Relaxed structures: Immm Li2PdO2(001) on C2/m As2Te3(100)

7 cells of Li2PdO2(001) on 2 of As2Te3(100), with [120] along [010]; the film is strained by +3.4% and −0.1% in the plane and −1.5% along its normal. The learned potential PET-MAD placed the film on the substrate, for up to three pairs of terminations. DFT then relaxed up to 6 Å on each side of the interface, with the rest of the substrate held and the rest of the film rigid, and the same atoms of each slab alone.

The interface (32 As, 70 Li, 70 O, 35 Pd and 48 Te atoms), relaxed in r2SCAN+rVV10:
255
Lattice="8.0433 0 0 0 10.0225 0 0 0 64.8" pbc="T T F"
Te 2.009 5.13 6.64
Te 6.031 5.13 6.64
As -0.001 6.503 7.84
As 4.021 6.503 7.84
Te 4.013 1.828 8.054
Te 8.034 1.828 8.054
As 2.002 3.485 9.18
As 6.023 3.485 9.18
Te 2.004 8.779 9.487
Te 6.026 8.779 9.487
Te 4.019 5.363 10.204
Te 8.041 5.363 10.204
As 4.012 0.605 10.515
As 8.034 0.605 10.515
Te 2.004 2.265 11.634
Te 6.026 2.265 11.634
As 2.011 7.554 11.81
As 6.032 7.554 11.81
Te 0 8.959 13.017
Te 4.022 8.959 13.017
Te 0 4.615 14.009
Te 4.022 4.615 14.009
As 2.011 6.02 15.216
As 6.032 6.02 15.216
Te 2.011 1.298 15.392
Te 6.032 1.298 15.392
As 0 2.949 16.501
As 4.022 2.949 16.501
Te 0 8.182 16.77
Te 4.022 8.182 16.77
Te 2.011 4.8 17.558
Te 6.032 4.8 17.558
As 2.011 0.011 17.828
As 6.032 0.011 17.828
Te 0 1.662 18.937
Te 4.022 1.662 18.937
As 0 6.962 19.113
As 4.022 6.962 19.113
Te 2.011 8.367 20.32
Te 6.032 8.367 20.32
Te 2.011 4.023 21.311
Te 6.032 4.023 21.311
As 0 5.428 22.519
As 4.022 5.428 22.519
Te 0 0.706 22.694
Te 4.022 0.706 22.694
As 2.011 2.357 23.803
As 6.032 2.357 23.803
Te 2.011 7.59 24.073
Te 6.032 7.59 24.073
Te 0 4.208 24.861
Te 4.022 4.208 24.861
As 0 9.442 25.131
As 4.022 9.442 25.131
Te 2.011 1.07 26.24
Te 6.032 1.07 26.24
As 2.011 6.37 26.416
As 6.032 6.37 26.416
Te 0 7.775 27.623
Te 4.022 7.775 27.623
Te 0 3.431 28.614
Te 4.022 3.431 28.614
As 2.005 4.832 29.84
As 6.027 4.831 29.836
Te 6.026 0.175 29.924
Te 2.004 0.136 29.962
As 4.01 1.789 31.084
As 8.011 1.789 31.084
Te 4.014 7.028 31.318
Te 8.03 7.042 31.294
Te 2.01 3.598 32.166
Te 6.029 3.574 32.151
As 1.993 8.886 32.371
As 6.019 8.888 32.358
Te 4.018 0.479 33.536
Te 8.027 0.482 33.539
As 7.984 5.85 33.634
As 3.989 5.822 33.651
Te 1.982 7.161 34.837
Te 6.014 7.293 34.784
Li 3.56 0.557 37.043
Li 0.143 2.014 37.049
Li 4.749 3.418 37.103
Li 1.357 4.949 37.053
Li 6.998 9.166 37.099
O 1.852 1.292 37.313
O 6.472 2.716 37.314
O 3.036 4.15 37.321
O 7.643 5.561 37.34
Li 5.89 6.245 37.345
O 0.678 8.462 37.342
O 5.283 9.881 37.327
O 4.159 7.02 37.365
Li 2.434 7.765 37.477
Pd 5.883 1.289 38.646
Pd 2.441 2.719 38.643
Pd 7.054 4.135 38.655
Pd 3.585 5.576 38.667
Pd 0.135 7.012 38.663
Pd 4.743 8.453 38.672
Pd 1.268 9.897 38.653
O 1.863 1.293 40.015
O 6.461 2.711 40.018
O 3.015 4.141 40.021
O 7.611 5.577 40.024
O 4.159 7.014 40.034
O 0.713 8.451 40.022
O 5.314 9.889 40.025
Li 3.588 0.58 40.478
Li 0.14 2.004 40.483
Li 4.739 3.427 40.482
Li 1.29 4.859 40.485
Li 5.884 6.293 40.511
Li 2.437 7.734 40.524
Li 7.036 9.169 40.492
Li 5.887 1.289 41.357
Li 2.438 2.718 41.356
Li 7.034 4.144 41.359
Li 3.586 5.574 41.368
Li 0.139 7.012 41.364
Li 4.739 8.454 41.369
Li 1.291 9.886 41.36
O 7.61 0.571 41.825
O 4.162 2.003 41.825
O 0.716 3.434 41.825
O 5.313 4.864 41.825
O 1.863 6.298 41.825
O 6.46 7.73 41.824
O 3.011 9.164 41.825
Pd 3.587 0.571 43.178
Pd 0.14 2.003 43.178
Pd 4.737 3.434 43.178
Pd 1.289 4.866 43.178
Pd 5.886 6.298 43.178
Pd 2.438 7.73 43.178
Pd 7.035 9.162 43.178
O 7.609 0.572 44.533
O 4.162 2.003 44.533
O 0.715 3.435 44.533
O 5.311 4.867 44.533
O 1.864 6.299 44.533
O 6.46 7.731 44.533
O 3.013 9.162 44.533
Li 5.885 1.287 44.984
Li 2.437 2.718 44.984
Li 7.034 4.15 44.984
Li 3.586 5.582 44.984
Li 0.139 7.014 44.984
Li 4.735 8.446 44.984
Li 1.288 9.877 44.984
Li 3.586 0.572 45.884
Li 0.139 2.004 45.884
Li 4.735 3.435 45.884
Li 1.288 4.867 45.884
Li 5.885 6.299 45.884
Li 2.437 7.731 45.884
Li 7.034 9.162 45.884
O 1.862 1.286 46.334
O 6.458 2.718 46.334
O 3.011 4.15 46.334
O 7.607 5.582 46.334
O 4.16 7.014 46.334
O 0.713 8.445 46.334
O 5.309 9.877 46.334
Pd 5.886 1.287 47.69
Pd 2.438 2.719 47.69
Pd 7.035 4.15 47.69
Pd 3.587 5.582 47.69
Pd 0.14 7.014 47.69
Pd 4.737 8.446 47.69
Pd 1.289 9.877 47.69
O 1.864 1.288 49.046
O 6.46 2.719 49.046
O 3.013 4.151 49.046
O 7.609 5.583 49.046
O 4.162 7.015 49.046
O 0.715 8.447 49.046
O 5.311 9.878 49.046
Li 3.586 0.571 49.496
Li 0.139 2.002 49.496
Li 4.735 3.434 49.496
Li 1.288 4.866 49.496
Li 5.885 6.298 49.496
Li 2.437 7.73 49.496
Li 7.034 9.162 49.496
Li 5.885 1.288 50.397
Li 2.437 2.72 50.397
Li 7.034 4.151 50.397
Li 3.586 5.583 50.397
Li 0.139 7.015 50.397
Li 4.735 8.447 50.397
Li 1.288 9.878 50.397
O 7.607 0.571 50.846
O 4.16 2.002 50.846
O 0.713 3.434 50.846
O 5.309 4.866 50.846
O 1.862 6.298 50.846
O 6.458 7.729 50.846
O 3.011 9.161 50.846
Pd 3.587 0.571 52.202
Pd 0.14 2.003 52.202
Pd 4.737 3.434 52.202
Pd 1.289 4.866 52.202
Pd 5.886 6.298 52.202
Pd 2.438 7.73 52.202
Pd 7.035 9.162 52.202
O 7.61 0.571 53.552
O 4.163 2.003 53.552
O 0.716 3.435 53.552
O 5.312 4.867 53.552
O 1.865 6.298 53.552
O 6.461 7.73 53.552
O 3.014 9.162 53.552
Li 5.886 1.287 54.006
Li 2.439 2.719 54.006
Li 7.035 4.15 54.006
Li 3.588 5.582 54.006
Li 0.141 7.014 54.006
Li 4.737 8.446 54.006
Li 1.29 9.877 54.006
Li 3.588 0.569 54.883
Li 0.14 2.001 54.883
Li 4.737 3.433 54.883
Li 1.29 4.864 54.883
Li 5.886 6.296 54.883
Li 2.439 7.728 54.883
Li 7.035 9.16 54.883
O 1.865 1.286 55.35
O 6.461 2.718 55.35
O 3.014 4.15 55.35
O 7.61 5.582 55.35
O 4.163 7.013 55.35
O 0.716 8.445 55.35
O 5.312 9.877 55.35
Pd 5.889 1.287 56.717
Pd 2.442 2.718 56.717
Pd 7.038 4.15 56.717
Pd 3.591 5.582 56.717
Pd 0.144 7.014 56.717
Pd 4.74 8.445 56.717
Pd 1.293 9.877 56.717
O 1.87 1.284 58.038
O 6.466 2.716 58.038
O 3.019 4.148 58.038
O 7.615 5.58 58.038
O 4.168 7.011 58.038
O 0.721 8.443 58.038
O 5.317 9.875 58.038
Li 3.588 0.56 58.174
Li 0.141 1.992 58.174
Li 4.737 3.423 58.174
Li 1.29 4.855 58.174
Li 5.886 6.287 58.174
Li 2.439 7.719 58.174
Li 7.036 9.15 58.174

The strained slab of Immm Li2PdO2(001) alone (70 Li, 70 O and 35 Pd atoms), relaxed in r2SCAN+rVV10:
175
Lattice="8.0433 0 0 0 10.0225 0 0 0 34.56" pbc="T T F"
Li 3.579 0.566 6.767
Li 0.132 1.999 6.769
Li 4.728 3.429 6.768
Li 1.281 4.863 6.765
Li 5.877 6.292 6.766
Li 2.431 7.726 6.769
Li 7.026 9.157 6.765
O 1.858 1.287 6.926
O 6.454 2.719 6.926
O 3.006 4.151 6.926
O 7.603 5.582 6.926
O 4.156 7.014 6.926
O 0.708 8.446 6.926
O 5.305 9.878 6.926
Pd 5.881 1.286 8.256
Pd 2.434 2.718 8.256
Pd 7.03 4.15 8.256
Pd 3.583 5.582 8.256
Pd 0.136 7.013 8.256
Pd 4.732 8.445 8.256
Pd 1.285 9.877 8.256
O 1.862 1.285 9.621
O 6.458 2.717 9.621
O 3.011 4.149 9.621
O 7.607 5.581 9.621
O 4.16 7.012 9.621
O 0.713 8.444 9.621
O 5.309 9.876 9.621
Li 3.586 0.571 10.091
Li 0.139 2.002 10.091
Li 4.735 3.434 10.091
Li 1.288 4.866 10.09
Li 5.884 6.298 10.091
Li 2.437 7.729 10.091
Li 7.034 9.161 10.091
Li 5.884 1.286 10.959
Li 2.437 2.718 10.959
Li 7.033 4.15 10.959
Li 3.586 5.581 10.959
Li 0.139 7.013 10.959
Li 4.736 8.445 10.959
Li 1.288 9.877 10.959
O 7.608 0.569 11.42
O 4.16 2.001 11.42
O 0.713 3.433 11.42
O 5.309 4.865 11.42
O 1.862 6.296 11.42
O 6.459 7.728 11.42
O 3.011 9.16 11.42
Pd 3.587 0.569 12.772
Pd 0.139 2.001 12.772
Pd 4.736 3.433 12.772
Pd 1.288 4.864 12.772
Pd 5.885 6.296 12.772
Pd 2.438 7.728 12.772
Pd 7.034 9.16 12.772
O 7.609 0.57 14.128
O 4.161 2.002 14.128
O 0.714 3.433 14.128
O 5.31 4.865 14.128
O 1.863 6.297 14.128
O 6.459 7.729 14.128
O 3.012 9.16 14.128
Li 5.883 1.285 14.578
Li 2.436 2.716 14.578
Li 7.032 4.148 14.578
Li 3.585 5.58 14.578
Li 0.138 7.012 14.578
Li 4.734 8.444 14.578
Li 1.287 9.875 14.578
Li 3.585 0.57 15.479
Li 0.138 2.002 15.479
Li 4.734 3.433 15.479
Li 1.287 4.865 15.479
Li 5.883 6.297 15.479
Li 2.436 7.729 15.479
Li 7.032 9.161 15.479
O 1.861 1.284 15.928
O 6.457 2.716 15.928
O 3.01 4.148 15.928
O 7.606 5.58 15.928
O 4.159 7.012 15.928
O 0.712 8.443 15.928
O 5.308 9.875 15.928
Pd 5.885 1.285 17.284
Pd 2.438 2.717 17.284
Pd 7.034 4.148 17.284
Pd 3.587 5.58 17.284
Pd 0.139 7.012 17.284
Pd 4.736 8.444 17.284
Pd 1.288 9.876 17.284
O 1.863 1.286 18.64
O 6.459 2.717 18.64
O 3.012 4.149 18.64
O 7.609 5.581 18.64
O 4.161 7.013 18.64
O 0.714 8.444 18.64
O 5.31 9.876 18.64
Li 3.585 0.569 19.09
Li 0.138 2.001 19.09
Li 4.734 3.432 19.09
Li 1.287 4.864 19.09
Li 5.883 6.296 19.09
Li 2.436 7.728 19.09
Li 7.032 9.159 19.09
Li 5.883 1.286 19.991
Li 2.436 2.717 19.991
Li 7.032 4.149 19.991
Li 3.585 5.581 19.991
Li 0.138 7.013 19.991
Li 4.734 8.445 19.991
Li 1.287 9.876 19.991
O 7.606 0.569 20.441
O 4.159 2 20.441
O 0.712 3.432 20.441
O 5.308 4.864 20.441
O 1.861 6.296 20.441
O 6.457 7.728 20.441
O 3.01 9.159 20.441
Pd 3.587 0.569 21.797
Pd 0.139 2.001 21.797
Pd 4.736 3.433 21.797
Pd 1.288 4.864 21.797
Pd 5.885 6.296 21.797
Pd 2.438 7.728 21.797
Pd 7.034 9.16 21.797
O 7.609 0.569 23.146
O 4.162 2.001 23.146
O 0.715 3.433 23.146
O 5.311 4.865 23.146
O 1.864 6.296 23.146
O 6.46 7.728 23.146
O 3.013 9.16 23.146
Li 5.885 1.285 23.601
Li 2.438 2.716 23.601
Li 7.034 4.148 23.601
Li 3.587 5.58 23.601
Li 0.14 7.012 23.601
Li 4.736 8.444 23.601
Li 1.289 9.875 23.601
Li 3.587 0.567 24.477
Li 0.139 1.999 24.477
Li 4.736 3.43 24.477
Li 1.289 4.862 24.477
Li 5.885 6.294 24.477
Li 2.438 7.726 24.477
Li 7.034 9.158 24.477
O 1.864 1.284 24.945
O 6.46 2.716 24.945
O 3.013 4.148 24.945
O 7.609 5.58 24.945
O 4.162 7.011 24.945
O 0.715 8.443 24.945
O 5.311 9.875 24.945
Pd 5.888 1.285 26.311
Pd 2.441 2.716 26.311
Pd 7.037 4.148 26.311
Pd 3.59 5.58 26.311
Pd 0.143 7.012 26.311
Pd 4.739 8.444 26.311
Pd 1.292 9.875 26.311
O 1.869 1.282 27.632
O 6.465 2.714 27.632
O 3.018 4.146 27.632
O 7.614 5.578 27.632
O 4.167 7.009 27.632
O 0.72 8.441 27.632
O 5.316 9.873 27.632
Li 3.587 0.558 27.768
Li 0.14 1.99 27.768
Li 4.737 3.421 27.768
Li 1.289 4.853 27.768
Li 5.886 6.285 27.768
Li 2.438 7.717 27.768
Li 7.035 9.149 27.768
